Relaxed crystal structures

Ba4Ni48B24S (Cm), no spin, relaxed in r2SCAN:
{"group": "Cm", "cell": {"a": 16.734, "b": 9.71, "c": 11.371, "beta": 119.15}, "sites": [["Ba", "2a", -0.0007, 0, -0.0011], ["Ba", "2a", 0.7512, 0, 0.2509], ["Ba", "2a", 0.5023, 0, 0.5019], ["Ba", "2a", 0.2501, 0, 0.751], ["Ni", "4b", 0.3079, 0.195, 0.37], ["Ni", "4b", 0.0587, 0.1857, 0.6252], ["Ni", "4b", 0.8084, 0.1842, 0.8764], ["Ni", "4b", 0.5594, 0.1797, 0.1254], ["Ni", "4b", 0.9409, 0.1842, 0.3749], ["Ni", "4b", 0.6916, 0.183, 0.626], ["Ni", "4b", 0.4435, 0.1856, 0.8796], ["Ni", "4b", 0.1904, 0.1862, 0.1217], ["Ni", "4b", 0.1262, 0.3701, 0.3762], ["Ni", "4b", 0.8791, 0.3611, 0.6377], ["Ni", "4b", 0.6258, 0.3671, 0.8744], ["Ni", "4b", 0.374, 0.3675, 0.1241], ["Ni", "2a", 0.1863, 0, 0.2673], ["Ni", "2a", 0.9382, 0, 0.5344], ["Ni", "2a", 0.687, 0, 0.782], ["Ni", "2a", 0.4366, 0, 0.0293], ["Ni", "4b", 0.041, 0.1554, 0.2757], ["Ni", "4b", 0.7988, 0.1377, 0.5351], ["Ni", "4b", 0.5483, 0.139, 0.7832], ["Ni", "4b", 0.2965, 0.1401, 0.0303], ["Ni", "2a", 0.0593, 0, 0.4693], ["Ni", "2a", 0.8126, 0, 0.7216], ["Ni", "2a", 0.5654, 0, 0.9717], ["Ni", "2a", 0.3134, 0, 0.2168], ["Ni", "4b", 0.2015, 0.1452, 0.465], ["Ni", "4b", 0.9551, 0.1397, 0.7214], ["Ni", "4b", 0.7029, 0.139, 0.9689], ["Ni", "4b", 0.4506, 0.135, 0.2173], ["S", "2a", 0.3087, 0, 0.4754], ["B", "2a", 0.1154, 0, 0.358], ["B", "2a", 0.0473, 0, 0.7249], ["B", "2a", 0.7961, 0, 0.9729], ["B", "2a", 0.5466, 0, 0.2243], ["B", "4b", 0.0874, 0.2132, 0.4751], ["B", "4b", 0.8412, 0.2041, 0.7287], ["B", "4b", 0.5883, 0.2078, 0.9725], ["B", "4b", 0.3381, 0.2087, 0.2215], ["B", "2a", 0.9517, 0, 0.2739], ["B", "2a", 0.7048, 0, 0.5285], ["B", "2a", 0.4564, 0, 0.7869], ["B", "2a", 0.2032, 0, 0.0264], ["B", "4b", 0.1617, 0.2158, 0.2725], ["B", "4b", 0.9117, 0.2022, 0.5266], ["B", "4b", 0.6615, 0.2072, 0.7768], ["B", "4b", 0.4115, 0.2071, 0.028]]}

BaNi12B6 (R-3m), relaxed in LDA:
{"group": "R-3m", "cell": {"a": 9.485, "c": 7.267}, "sites": [["Ba", "3a", 0, 0, 0], ["Ni", "18g", 0.367, 0, 0.5], ["Ni", "18h", 0.0919, 0.9081, 0.3706], ["B", "18h", 0.1401, 0.8599, 0.6273]]}
